Relaxed point defects in LaSrInS4 (Pnma)

Each is one defect in a periodic cell, named by the atoms that it adds and removes. Nearby atoms may have rearranged, and its site needn't be the most stable one. Unless it was free, the lattice is the bulk crystal's, which may come from another functional.

One S vacancy (In12La12S47Sr12, charge +2), relaxed in r2SCAN+rVV10:
83
Lattice="11.6107 0 0 0 11.9968 0 0 0 14.545" pbc="T T T"
S 1.569 2.986 0.245
S 1.578 6.997 0.243
S 1.574 11.006 0.246
Sr 7.116 1 1.338
S 4.893 2.922 1.421
S 4.875 6.999 1.394
S 4.895 11.077 1.419
Sr 7.028 4.997 1.492
Sr 7.029 9.002 1.49
In 10.905 3.001 1.576
In 10.95 6.998 1.609
In 10.908 10.995 1.575
La 2.9 0.999 2.12
La 3.035 4.998 2.245
La 3.041 9.003 2.252
S 8.68 7.002 2.84
S 8.623 2.973 2.864
S 8.624 11.024 2.862
S 0.069 1 3.022
S 0.124 4.972 2.988
S 0.129 9.023 2.986
S 5.935 4.994 4.3
S 5.931 9.004 4.295
S 2.969 2.947 4.408
S 2.879 6.998 4.415
S 2.969 11.056 4.41
La 9.038 0.998 4.969
La 8.85 4.992 5
La 8.85 9.011 5.004
In 5.151 7.001 5.643
Sr 1.306 1.002 5.81
Sr 1.256 4.997 5.779
Sr 1.258 9 5.779
S 10.728 3.014 5.92
In 5.003 3.219 5.903
S 10.681 6.999 5.888
In 5.004 10.778 5.902
S 10.73 10.983 5.922
S 7.357 2.858 6.806
S 7.358 11.154 6.794
S 7.344 7.006 7.104
S 4.255 1.001 7.327
S 4.19 5.04 7.531
S 4.188 8.959 7.531
S 0.96 1.001 8.664
In 6.512 1.002 8.743
S 0.924 4.997 8.654
Sr 10.367 6.999 8.746
S 0.923 9.001 8.653
Sr 10.405 2.995 8.777
Sr 10.404 11.002 8.776
In 6.442 5.081 8.93
In 6.438 8.908 8.937
La 2.736 3.012 9.602
La 2.681 6.998 9.635
La 2.734 10.986 9.603
S 8.729 0.999 10.062
S 8.72 4.997 10.085
S 8.719 9 10.086
S 5.662 11.006 10.148
S 5.661 2.992 10.154
S 5.59 6.995 10.327
S 11.497 2.998 11.575
S 11.489 7 11.567
S 11.498 11 11.572
S 2.947 1 11.738
S 2.918 4.987 11.766
S 2.92 9.008 11.765
La 8.605 3.003 12.258
La 8.596 6.999 12.301
La 8.609 10.995 12.261
In 0.673 1 12.973
In 0.651 5.008 12.997
In 0.653 8.993 12.995
S 6.755 1 13.074
Sr 4.614 2.998 13.057
Sr 4.574 6.998 13.096
Sr 4.614 10.999 13.056
S 6.755 4.991 13.163
S 6.755 9.006 13.162
S 10.009 1.003 14.338
S 10.015 4.993 14.329
S 10.019 9.01 14.332

One S vacancy (In12La12S47Sr12, charge -2), relaxed in r2SCAN+rVV10:
83
Lattice="11.6107 0 0 0 11.9968 0 0 0 14.545" pbc="T T T"
S 1.551 2.995 0.206
S 1.558 7.007 0.222
S 1.562 10.988 0.208
S 4.867 2.932 1.433
S 4.841 7 1.365
S 4.887 11.042 1.417
Sr 7.071 1.001 1.458
Sr 7.031 8.965 1.536
In 10.865 3.001 1.586
Sr 6.99 5.01 1.589
In 10.92 7.009 1.596
In 10.891 10.977 1.592
La 2.833 1.014 2.142
La 2.985 4.987 2.25
La 3.015 9.007 2.27
S 8.593 2.976 2.937
S 8.7 7 2.875
S 8.629 11.009 2.897
S 0.021 0.995 2.988
S 0.104 4.995 2.954
S 0.145 9.006 2.985
S 2.751 2.988 4.239
S 5.984 8.939 4.323
S 2.945 11.061 4.316
S 5.99 5.084 4.37
S 2.875 6.997 4.405
In 5.645 11.516 4.521
La 8.9 0.987 5.111
La 8.814 4.997 5.108
La 8.823 9.003 5.085
In 5.262 2.696 5.459
Sr 1.365 1.001 5.817
Sr 1.274 4.983 5.774
In 5.113 7.006 5.795
Sr 1.336 9.034 5.797
S 10.774 2.974 5.866
S 10.725 7.014 5.896
S 10.785 11.002 5.856
S 7.461 7.051 7.103
S 7.536 11.116 7.058
S 7.66 3.06 7.202
S 4.209 5.047 7.577
S 4.164 8.848 7.605
S 4.083 1.021 7.764
S 0.928 4.998 8.646
S 0.892 0.982 8.677
Sr 10.36 3 8.745
S 0.917 8.995 8.659
Sr 10.336 11.001 8.722
In 6.462 0.992 8.779
Sr 10.381 6.998 8.764
In 6.437 8.987 8.839
In 6.473 4.953 8.861
La 2.8 2.974 9.517
La 2.807 6.979 9.517
La 2.806 10.997 9.502
S 8.719 8.993 10.119
S 8.732 0.995 10.152
S 8.745 5.012 10.159
S 5.725 2.983 10.318
S 5.742 6.971 10.318
S 5.712 10.98 10.276
S 11.426 2.998 11.577
S 11.407 6.993 11.603
S 11.411 10.984 11.59
S 2.898 0.986 11.736
S 2.894 4.988 11.742
S 2.901 8.988 11.726
La 8.519 10.993 12.245
La 8.517 2.997 12.256
La 8.511 6.993 12.277
In 0.618 0.995 12.938
In 0.624 4.99 12.968
In 0.635 8.988 12.965
Sr 4.547 2.996 13.082
Sr 4.552 6.989 13.054
Sr 4.547 10.983 13.065
S 6.69 0.986 13.182
S 6.701 9 13.216
S 6.709 4.989 13.253
S 9.962 1.014 14.34
S 9.986 4.964 14.34
S 9.984 9 14.348

One S vacancy (In12La12S47Sr12, charge +1, atomic moments summing to 0.5 μB), loosely relaxed in r2SCAN+rVV10:
83
Lattice="11.6107 0 0 0 11.9968 0 0 0 14.545" pbc="T T T"
S 1.556 2.997 0.231
S 1.572 7.011 0.238
S 1.571 11.016 0.238
Sr 7.088 1.021 1.375
S 4.877 2.953 1.417
S 4.858 7.012 1.385
S 4.878 11.09 1.419
Sr 7.02 5.021 1.507
Sr 7.007 9.02 1.508
In 10.896 3.008 1.582
In 10.934 7.023 1.595
In 10.892 11.002 1.573
La 2.886 1.032 2.144
La 2.992 5.005 2.232
La 3.034 9.019 2.248
S 8.678 7.034 2.842
S 8.616 2.992 2.869
S 8.612 11.044 2.88
S 0.05 0.995 3.013
S 0.089 5.005 2.978
S 0.134 9.044 2.982
S 2.864 2.997 4.332
S 6.01 5.048 4.299
S 5.921 9.024 4.323
S 2.887 7.018 4.402
S 2.974 11.067 4.422
La 9 1.048 5.002
La 8.876 5.016 5.005
La 8.832 9.033 5.02
In 5.149 3.036 5.685
In 5.158 6.988 5.667
Sr 1.324 1.027 5.81
Sr 1.283 5.018 5.773
Sr 1.253 9.019 5.774
S 10.773 3.027 5.882
S 10.696 7.025 5.885
In 5.007 10.816 5.931
S 10.72 11.016 5.919
S 7.365 11.212 6.799
S 7.526 2.985 7.052
S 7.389 7.06 7.103
S 4.247 4.948 7.434
S 4.168 0.903 7.499
S 4.203 8.941 7.534
S 0.939 4.98 8.643
S 0.927 0.999 8.667
Sr 10.366 2.994 8.742
Sr 10.379 6.988 8.747
S 0.941 8.992 8.651
In 6.5 1.003 8.768
In 6.488 4.973 8.842
Sr 10.408 10.991 8.782
In 6.443 8.859 8.967
La 2.766 2.978 9.553
La 2.722 6.967 9.585
La 2.761 10.999 9.573
S 8.731 0.98 10.089
S 8.731 5.002 10.112
S 8.732 8.984 10.104
S 5.663 2.973 10.204
S 5.702 10.967 10.183
S 5.615 6.907 10.295
S 11.47 2.989 11.564
S 11.477 7.002 11.571
S 11.477 10.986 11.58
S 2.934 0.99 11.734
S 2.905 4.974 11.744
S 2.922 8.988 11.735
La 8.582 2.993 12.252
La 8.585 6.98 12.303
La 8.579 10.989 12.263
In 0.655 0.998 12.956
In 0.636 4.994 12.969
In 0.66 8.992 12.992
S 6.733 0.988 13.105
Sr 4.59 2.991 13.059
Sr 4.57 6.982 13.076
Sr 4.594 10.984 13.057
S 6.741 4.978 13.181
S 6.742 8.985 13.171
S 9.997 1.009 14.34
S 10.005 4.994 14.323
S 10.012 9.011 14.335

One S vacancy (In12La12S47Sr12, charge -1, atomic moments summing to 0.6 μB), relaxed in r2SCAN+rVV10:
83
Lattice="11.6107 0 0 0 11.9968 0 0 0 14.545" pbc="T T T"
S 1.551 2.991 0.213
S 1.563 6.998 0.228
S 1.572 10.991 0.214
S 4.865 2.94 1.423
S 4.851 7.003 1.379
S 4.881 11.061 1.422
Sr 7.066 1.002 1.453
Sr 7.025 8.984 1.538
In 10.865 3.002 1.577
Sr 7.002 5.003 1.557
In 10.922 7.002 1.599
In 10.891 10.981 1.585
La 2.852 1.011 2.148
La 3.006 4.991 2.256
La 3.019 9.02 2.27
S 8.6 2.975 2.925
S 8.686 6.997 2.877
S 8.624 11.016 2.906
S 0.029 1.001 2.993
S 0.111 4.986 2.966
S 0.132 9.008 2.983
S 2.847 2.978 4.325
S 5.977 9.042 4.325
S 2.922 11.058 4.328
S 5.964 5.071 4.357
S 2.886 6.999 4.408
In 5.557 11.617 4.752
La 8.937 0.983 5.09
La 8.833 4.993 5.071
La 8.832 9.009 5.077
In 5.132 2.991 5.747
In 5.137 7.08 5.738
Sr 1.346 0.997 5.812
Sr 1.266 4.991 5.773
Sr 1.329 9.024 5.797
S 10.764 2.988 5.884
S 10.718 7.008 5.897
S 10.786 10.994 5.865
S 7.549 2.963 7.065
S 7.432 7.013 7.081
S 7.535 11.074 7.063
S 4.236 4.968 7.531
S 4.129 1.047 7.642
S 4.164 8.823 7.599
S 0.944 4.983 8.646
S 0.911 0.973 8.672
S 0.923 8.989 8.66
Sr 10.343 10.988 8.727
In 6.479 0.951 8.775
Sr 10.38 2.979 8.753
Sr 10.393 6.99 8.763
In 6.445 8.98 8.824
In 6.471 4.977 8.884
La 2.803 2.959 9.521
La 2.794 6.981 9.529
La 2.809 10.981 9.487
S 8.731 0.986 10.133
S 8.742 4.99 10.115
S 8.716 8.98 10.111
S 5.727 2.966 10.278
S 5.718 6.973 10.308
S 5.689 10.973 10.253
S 11.428 2.996 11.583
S 11.408 6.987 11.603
S 11.421 10.98 11.586
S 2.904 0.973 11.721
S 2.9 4.978 11.732
S 2.899 8.983 11.719
La 8.526 2.981 12.252
La 8.507 6.984 12.265
La 8.534 10.979 12.252
In 0.628 0.99 12.941
In 0.632 4.992 12.974
In 0.634 8.988 12.967
Sr 4.553 2.982 13.069
Sr 4.546 6.982 13.064
Sr 4.548 10.977 13.067
S 6.701 0.976 13.17
S 6.71 4.976 13.224
S 6.707 8.99 13.212
S 9.971 1 14.342
S 9.986 4.967 14.348
S 9.993 9.013 14.357

One Sr vacancy (In12La12S48Sr11, charge -2), relaxed in r2SCAN+rVV10:
83
Lattice="11.6107 0 0 0 11.9968 0 0 0 14.545" pbc="T T T"
S 1.579 2.996 0.215
S 1.591 6.996 0.204
S 1.578 10.996 0.214
S 4.859 2.985 1.377
S 4.862 7 1.373
S 4.858 11.016 1.38
Sr 7.015 1.002 1.506
Sr 7.02 4.997 1.494
Sr 7.019 9 1.492
In 10.951 2.97 1.591
In 10.947 6.998 1.561
In 10.948 11.025 1.59
La 3.053 4.974 2.325
La 3.051 9.024 2.324
La 2.986 1.003 2.43
S 8.677 3.016 2.807
S 8.69 6.999 2.804
S 8.674 10.981 2.808
S 0.156 4.997 2.94
S 0.154 8.999 2.941
S 0.084 0.999 3.014
S 6.012 1.004 4.318
S 5.93 5.016 4.298
S 5.928 8.983 4.297
S 2.874 2.981 4.465
S 2.838 6.999 4.472
S 2.875 11.019 4.466
La 8.983 0.998 4.976
La 8.815 5.001 5.03
La 8.814 8.991 5.029
In 5.114 2.984 5.686
In 5.106 7 5.705
In 5.117 11.021 5.679
Sr 1.202 4.897 5.781
Sr 1.202 9.1 5.782
S 10.61 3.057 5.889
S 10.683 6.996 5.876
S 10.607 10.934 5.892
S 7.357 3.043 7.052
S 7.387 7 7.051
S 7.352 10.957 7.05
S 4.298 1.002 7.531
S 4.207 5.017 7.515
S 4.204 8.966 7.518
S 1.001 1.003 8.535
Sr 10.44 2.966 8.737
S 0.934 5.013 8.655
Sr 10.381 6.999 8.74
S 0.935 8.986 8.656
Sr 10.443 11.031 8.74
In 6.478 0.998 8.845
In 6.483 4.984 8.841
In 6.48 9.01 8.839
La 2.778 2.964 9.461
La 2.791 6.998 9.517
La 2.777 11.038 9.456
S 8.739 0.999 10.094
S 8.757 4.984 10.099
S 8.755 9.012 10.1
S 5.687 3.007 10.275
S 5.697 6.997 10.252
S 5.683 10.987 10.274
S 11.469 2.998 11.569
S 11.472 6.998 11.565
S 11.47 10.999 11.573
S 2.93 0.998 11.691
S 2.924 4.986 11.69
S 2.926 9.011 11.686
La 8.576 3.001 12.274
La 8.585 6.997 12.271
La 8.575 10.997 12.275
In 0.675 1.001 12.967
In 0.67 4.995 12.971
Sr 4.558 6.998 13.043
In 0.673 9 12.971
Sr 4.556 2.993 13.059
Sr 4.556 11.002 13.061
S 6.733 1 13.175
S 6.73 5.003 13.173
S 6.73 8.991 13.171
S 10 1 14.275
S 10.006 5.009 14.295
S 10.007 8.994 14.292

One Sr vacancy (In12La12S48Sr11, charge -1, atomic moments summing to 0.6 μB), loosely relaxed in r2SCAN+rVV10:
83
Lattice="11.6107 0 0 0 11.9968 0 0 0 14.545" pbc="T T T"
S 1.58 2.989 0.218
S 1.587 6.997 0.21
S 1.578 10.996 0.215
S 4.857 2.983 1.385
S 4.857 7.002 1.378
S 4.855 11.02 1.384
Sr 7.012 1.002 1.503
Sr 7.014 5 1.483
Sr 7.012 9.002 1.484
In 10.949 2.967 1.591
In 10.943 6.995 1.554
In 10.947 11.025 1.589
La 3.049 4.974 2.324
La 3.047 9.028 2.325
La 2.978 1.004 2.424
S 8.67 3.021 2.802
S 8.684 7 2.797
S 8.668 10.979 2.806
S 0.145 4.997 2.947
S 0.14 8.996 2.947
S 0.071 0.996 3.027
S 5.991 1.002 4.319
S 5.92 5.015 4.293
S 5.912 8.981 4.29
S 2.857 2.982 4.468
S 2.836 6.999 4.473
S 2.855 11.019 4.469
La 8.961 1.005 4.954
La 8.81 5.006 5.015
La 8.799 8.985 5.015
In 5.1 2.988 5.669
In 5.103 6.998 5.706
In 5.102 11.015 5.666
Sr 1.198 4.908 5.783
Sr 1.2 9.087 5.783
S 10.602 3.054 5.898
S 10.675 7.001 5.87
S 10.599 10.941 5.892
S 7.347 3.013 7.049
S 7.386 6.999 7.034
S 7.359 10.988 7.051
S 4.245 0.992 7.538
S 4.213 5.012 7.52
S 4.216 8.983 7.518
S 0.999 0.996 8.591
Sr 10.42 2.993 8.737
S 0.945 5.002 8.66
Sr 10.392 6.996 8.737
S 0.946 8.994 8.659
Sr 10.417 11.001 8.738
In 6.488 4.985 8.838
In 6.491 9.008 8.837
In 6.476 1.002 8.863
La 2.813 3.001 9.498
La 2.796 6.997 9.518
La 2.82 10.994 9.494
S 8.755 0.999 10.088
S 8.756 4.992 10.1
S 8.758 9.002 10.099
S 5.703 6.998 10.247
S 5.7 3.009 10.28
S 5.706 10.989 10.277
S 11.494 11.015 11.546
S 11.492 2.986 11.554
S 11.481 7 11.56
S 2.938 0.998 11.685
S 2.936 4.995 11.7
S 2.938 8.997 11.697
La 8.581 2.996 12.272
La 8.587 7 12.275
La 8.58 11 12.273
In 0.691 1.002 12.981
In 0.677 4.998 12.968
In 0.682 8.999 12.965
Sr 4.559 2.991 13.07
Sr 4.576 6.997 13.051
Sr 4.559 11.002 13.068
S 6.736 0.999 13.17
S 6.736 4.996 13.16
S 6.735 8.999 13.162
S 10.009 1.002 14.274
S 10.016 5 14.281
S 10.016 9.01 14.274

One La vacancy (In12La11S48Sr12, charge -3), relaxed in r2SCAN+rVV10:
83
Lattice="11.6107 0 0 0 11.9968 0 0 0 14.545" pbc="T T T"
S 1.463 3.119 0.101
S 1.461 10.88 0.099
S 1.554 6.998 0.218
S 4.855 3.149 1.33
S 4.853 10.862 1.336
Sr 7.006 5.033 1.442
S 4.814 7.003 1.416
Sr 7.001 8.975 1.445
Sr 6.677 1.006 1.635
In 10.926 2.987 1.564
In 10.94 7 1.555
In 10.921 11.014 1.56
La 3.018 4.887 2.286
La 3.012 9.119 2.279
S 8.624 3.02 2.764
S 8.692 7.004 2.831
S 8.622 10.987 2.763
S 11.536 1.001 2.999
S 0.082 4.994 2.989
S 0.079 9.008 2.989
S 6.033 5.041 4.337
S 6.038 8.971 4.342
S 2.917 7.006 4.444
S 6.123 1.01 4.481
S 2.981 3.105 4.553
S 2.982 10.896 4.553
La 9.003 1.004 4.856
La 8.882 4.989 4.967
La 8.888 9.018 4.964
Sr 1.366 1.003 5.557
In 5.191 3.037 5.7
In 5.165 7.006 5.711
In 5.193 10.981 5.697
Sr 1.269 5.023 5.789
Sr 1.268 8.982 5.792
S 10.74 3.011 5.872
S 10.692 7.001 5.913
S 10.74 10.993 5.876
S 7.434 3.064 7.105
S 7.436 7.004 7.091
S 7.43 10.951 7.109
S 4.269 1.001 7.572
S 4.247 5.038 7.57
S 4.245 8.958 7.57
S 0.978 1.005 8.507
S 0.942 5.014 8.646
S 0.942 8.992 8.647
Sr 10.39 2.989 8.733
Sr 10.392 11.016 8.735
Sr 10.389 7.003 8.785
In 6.501 0.999 8.867
In 6.519 4.999 8.87
In 6.516 9.001 8.87
La 2.804 2.999 9.49
La 2.822 7.003 9.538
La 2.802 11.007 9.49
S 8.745 1.003 10.122
S 8.775 4.989 10.132
S 8.773 9.015 10.132
S 5.688 3 10.282
S 5.733 7 10.294
S 5.686 10.999 10.285
S 11.431 3.001 11.512
S 11.433 11.008 11.514
S 11.474 7.001 11.602
S 2.895 1.002 11.666
S 2.928 4.993 11.671
S 2.93 9.01 11.67
La 8.561 3.002 12.313
La 8.539 7.002 12.286
La 8.56 11.005 12.312
In 0.639 1.007 12.957
In 0.638 4.968 12.988
In 0.638 9.035 12.983
Sr 4.531 2.984 13.083
S 6.686 5.01 13.117
Sr 4.518 7.002 13.096
S 6.687 8.993 13.118
Sr 4.53 11.018 13.089
S 6.726 1.003 13.239
S 10.005 1.005 14.246
S 9.909 5.042 14.298
S 9.913 8.969 14.299

One In vacancy (In11La12S48Sr12, charge -3), loosely relaxed in r2SCAN+rVV10:
83
Lattice="11.6107 0 0 0 11.9968 0 0 0 14.545" pbc="T T T"
S 1.631 3.142 0.34
S 1.589 6.992 0.264
S 1.631 10.847 0.338
S 4.883 2.987 1.339
S 4.884 11.006 1.34
Sr 7.089 0.998 1.438
S 4.886 6.997 1.367
In 10.947 2.937 1.516
Sr 7.042 4.984 1.482
Sr 7.042 9.009 1.483
In 10.945 11.051 1.515
In 10.959 6.996 1.601
La 2.962 0.997 2.129
La 2.992 4.987 2.208
La 2.991 9.003 2.208
S 8.681 3.006 2.881
S 8.663 6.997 2.851
S 8.679 10.987 2.883
S 0.136 0.995 3.011
S 0.062 4.976 3.013
S 0.064 9.014 3.013
S 5.974 0.999 4.279
S 5.954 5.001 4.297
S 5.953 8.993 4.298
S 2.891 2.99 4.389
S 2.863 6.997 4.403
S 2.891 11.005 4.388
La 8.845 0.996 5.016
La 8.863 4.991 5.004
La 8.863 9 5.004
In 5.14 2.985 5.676
In 5.118 6.997 5.693
In 5.14 11.011 5.677
Sr 1.261 0.998 5.761
Sr 1.245 4.987 5.767
Sr 1.245 9.006 5.768
S 10.691 2.993 5.94
S 10.693 6.996 5.927
S 10.692 10.998 5.94
S 7.406 3.002 7.022
S 7.409 7.001 7.039
S 7.406 10.999 7.023
S 4.215 0.997 7.44
S 4.214 5.022 7.451
S 4.214 8.971 7.452
S 0.905 0.999 8.599
S 0.937 5.025 8.631
S 0.937 8.973 8.631
Sr 10.394 3.016 8.83
In 6.476 5.001 8.826
Sr 10.386 6.998 8.802
In 6.477 8.99 8.826
Sr 10.395 10.979 8.83
In 6.447 0.997 8.867
La 2.779 6.999 9.528
La 2.712 2.953 9.626
La 2.718 11.043 9.618
S 8.713 0.999 10.1
S 8.705 5.006 10.114
S 8.706 8.987 10.114
S 5.624 3.029 10.174
S 5.651 6.996 10.219
S 5.627 10.962 10.177
S 3.02 0.996 11.577
S 11.468 2.998 11.576
S 11.478 7 11.629
S 11.463 11.003 11.576
S 2.94 5.023 11.713
S 2.941 8.973 11.711
La 8.591 6.997 12.303
La 8.745 2.97 12.357
La 8.741 11.024 12.356
In 0.643 4.908 12.947
In 0.641 9.093 12.942
Sr 4.577 2.961 13.001
Sr 4.605 6.997 13.047
Sr 4.577 11.031 13.002
S 6.754 0.999 13.094
S 6.758 4.971 13.149
S 6.758 9.021 13.152
S 9.98 5.036 14.354
S 9.983 8.962 14.355
S 9.836 0.998 14.513

One In vacancy (In11La12S48Sr12, charge -2, atomic moments summing to 0.6 μB), relaxed in r2SCAN+rVV10:
83
Lattice="11.6107 0 0 0 11.9968 0 0 0 14.545" pbc="T T T"
S 1.638 3.153 0.326
S 1.588 6.993 0.26
S 1.634 10.842 0.318
Sr 7.085 0.999 1.433
S 4.88 2.986 1.354
S 4.879 6.997 1.367
S 4.878 11.009 1.356
In 10.953 2.951 1.51
Sr 7.03 4.984 1.488
Sr 7.026 9.011 1.492
In 10.946 11.042 1.51
In 10.955 6.997 1.598
La 2.965 1.001 2.144
La 2.994 4.989 2.225
La 2.994 9.001 2.225
S 8.663 6.998 2.834
S 8.688 3.006 2.857
S 8.683 10.989 2.861
S 0.13 0.998 2.99
S 0.062 4.981 3.007
S 0.064 9.013 3.005
S 5.98 1.002 4.293
S 5.963 5.002 4.31
S 5.958 8.995 4.311
S 2.891 2.99 4.398
S 2.874 6.998 4.422
S 2.888 11.007 4.397
La 8.849 1.001 4.996
La 8.868 4.995 4.993
La 8.864 8.997 4.992
In 5.14 2.988 5.681
In 5.128 6.997 5.702
In 5.139 11.013 5.679
Sr 1.254 1.001 5.755
Sr 1.241 4.991 5.761
Sr 1.241 9.003 5.763
S 10.686 2.993 5.927
S 10.686 6.998 5.925
S 10.69 11 5.91
S 7.404 11.001 7.049
S 7.398 3.003 7.056
S 7.406 7.007 7.064
S 4.208 0.996 7.454
S 4.207 5.016 7.472
S 4.207 8.98 7.475
S 0.905 0.992 8.6
S 0.922 5.036 8.619
S 0.919 8.974 8.626
Sr 10.385 3.015 8.81
In 6.471 4.991 8.84
Sr 10.368 7.001 8.8
In 6.481 9.001 8.832
Sr 10.374 11 8.78
In 6.458 0.999 8.867
La 2.782 6.997 9.521
La 2.692 2.987 9.583
La 2.726 11.002 9.555
S 8.726 1.001 10.123
S 8.71 4.993 10.132
S 8.73 9.021 10.148
S 5.597 3.002 10.202
S 5.675 7.001 10.23
S 5.622 10.983 10.203
S 11.544 10.958 11.539
S 2.927 0.976 11.597
S 11.524 3.002 11.55
S 11.488 7.003 11.618
S 2.951 5.024 11.697
S 2.955 8.968 11.697
La 8.593 6.99 12.314
La 8.742 2.964 12.369
La 8.699 11.038 12.368
Sr 4.551 2.974 13.026
In 0.664 4.923 12.955
Sr 4.617 6.991 13.043
In 0.697 9.042 12.997
Sr 4.558 11.01 13.028
S 6.718 1.001 13.095
S 6.759 4.956 13.159
S 6.759 9.025 13.161
S 9.996 5.028 14.334
S 9.999 8.983 14.324
S 9.849 0.992 14.454

One interstitial S atom (In12La12S49Sr12, charge -2), relaxed in r2SCAN+rVV10:
85
Lattice="11.6107 0 0 0 11.9968 0 0 0 14.545" pbc="T T T"
S 1.73 3.079 0.208
S 1.727 6.918 0.212
S 1.532 10.995 0.232
S 8.844 10.994 0.5
S 4.913 2.989 1.412
S 4.91 7.011 1.411
S 4.827 10.997 1.395
In 10.939 3.033 1.483
Sr 7.068 4.999 1.479
In 10.933 6.965 1.487
Sr 7.049 0.946 1.578
Sr 7.048 9.049 1.579
In 10.948 11 1.689
La 2.995 1.011 2.214
La 3.063 4.999 2.217
La 2.99 8.988 2.214
S 0.099 1.028 2.943
S 8.685 2.989 2.867
S 0.129 4.996 2.904
S 8.679 7 2.866
S 0.09 8.97 2.946
S 8.38 10.993 3.428
S 5.912 4.996 4.288
S 5.843 1.041 4.365
S 2.811 2.989 4.396
S 2.816 7.008 4.398
S 5.844 8.961 4.366
S 2.821 10.997 4.407
La 8.818 4.977 4.977
La 8.732 1.002 5.174
La 8.734 8.972 5.169
In 5.062 3.038 5.7
Sr 1.207 4.997 5.717
In 5.068 6.963 5.7
In 5.079 11 5.709
Sr 1.18 0.986 5.772
Sr 1.178 9.003 5.767
S 10.678 3.014 5.875
S 10.675 6.965 5.88
S 10.652 10.99 5.995
S 7.357 3.037 7.059
S 7.354 6.964 7.065
S 7.313 10.998 7.136
S 4.189 4.997 7.45
S 4.168 0.988 7.539
S 4.168 9.006 7.537
S 0.917 0.986 8.648
S 0.937 5.003 8.554
S 0.915 9.019 8.643
Sr 10.378 3.01 8.723
Sr 10.377 6.992 8.723
In 6.452 5.001 8.84
Sr 10.375 11 8.83
In 6.442 1.001 8.88
In 6.44 8.997 8.88
La 2.776 11 9.516
La 2.71 3.013 9.551
La 2.708 6.995 9.553
S 8.721 1.036 10.089
S 8.734 4.999 10.051
S 8.721 8.966 10.085
S 5.608 3.015 10.217
S 5.606 6.987 10.22
S 5.645 10.999 10.281
S 0.045 3.073 11.383
S 0.048 6.936 11.38
S 11.45 11.003 11.608
S 2.982 0.98 11.7
S 2.991 5.001 11.68
S 2.98 9.024 11.703
La 8.617 3.036 12.248
La 8.615 6.969 12.244
La 8.555 10.997 12.314
In 0.727 1.071 12.871
In 0.709 5.005 12.94
In 0.725 8.938 12.874
Sr 4.588 3.01 13.085
Sr 4.586 6.992 13.084
Sr 4.644 10.999 13.074
S 6.747 1.08 13.173
S 6.743 5.002 13.156
S 6.745 8.92 13.174
S 10.206 1.539 14.081
S 10.205 8.456 14.078
S 10.036 5.002 14.246

One interstitial S atom (In12La12S49Sr12, charge -1, atomic moments summing to 0.7 μB), relaxed in r2SCAN+rVV10:
85
Lattice="11.6107 0 0 0 11.9968 0 0 0 14.545" pbc="T T T"
S 9.239 11.023 0.119
S 1.705 3.037 0.212
S 1.702 6.946 0.213
S 1.522 10.989 0.218
Sr 7.218 0.932 1.442
S 4.986 2.981 1.393
S 4.987 7.023 1.392
Sr 7.225 9.072 1.436
S 4.934 10.999 1.376
Sr 7.143 5 1.459
In 10.96 3.069 1.579
In 10.955 6.924 1.571
In 10.997 10.994 1.885
La 3.14 5.001 2.237
La 3.123 1.015 2.26
La 3.123 8.986 2.26
S 8.698 3.003 2.935
S 0.204 4.998 2.948
S 8.695 6.997 2.935
S 0.207 1.058 2.973
S 0.206 8.933 2.969
S 8.621 10.999 3.23
S 5.89 1.018 4.277
S 5.912 5.002 4.256
S 5.893 8.981 4.273
S 2.855 2.998 4.411
S 2.856 7.002 4.411
S 2.853 10.998 4.415
La 8.8 4.998 5.043
La 8.767 1.024 5.144
La 8.767 8.974 5.142
In 5.12 10.996 5.646
In 5.103 3.02 5.661
In 5.103 6.985 5.662
Sr 1.22 0.998 5.787
Sr 1.239 4.999 5.765
Sr 1.218 8.999 5.786
S 10.685 3.018 5.919
S 10.683 6.978 5.919
S 10.675 10.997 5.968
S 7.336 3.021 7.035
S 7.335 6.977 7.036
S 7.32 10.999 7.066
S 4.167 0.989 7.494
S 4.175 4.994 7.463
S 4.166 8.999 7.495
S 0.935 5 8.62
S 0.916 0.984 8.659
S 0.917 9.018 8.659
In 6.407 1.019 8.821
Sr 10.4 3.018 8.763
In 6.409 4.996 8.833
Sr 10.402 6.979 8.762
In 6.407 8.975 8.821
Sr 10.397 10.997 8.811
La 2.779 11 9.52
La 2.733 2.996 9.562
La 2.729 7.004 9.564
S 8.686 1.049 10.001
S 8.693 4.999 10.037
S 8.687 8.945 10.002
S 5.617 3.006 10.238
S 5.617 6.989 10.236
S 5.647 10.996 10.25
S 11.515 3.023 11.52
S 11.518 6.98 11.517
S 2.876 0.971 11.708
S 2.923 4.997 11.678
S 2.873 9.026 11.709
S 11.301 11 11.672
La 8.316 10.996 12.047
La 8.521 3.032 12.223
La 8.525 6.966 12.229
In 0.605 1.015 12.993
In 0.662 5.002 12.98
In 0.6 8.987 12.995
S 6.667 1.056 13.116
Sr 4.503 3.001 13.092
S 6.685 4.998 13.142
Sr 4.503 6.995 13.09
S 6.666 8.941 13.115
Sr 4.517 10.996 13.086
S 10.001 1.596 14.301
S 9.987 4.996 14.295
S 9.997 8.408 14.303
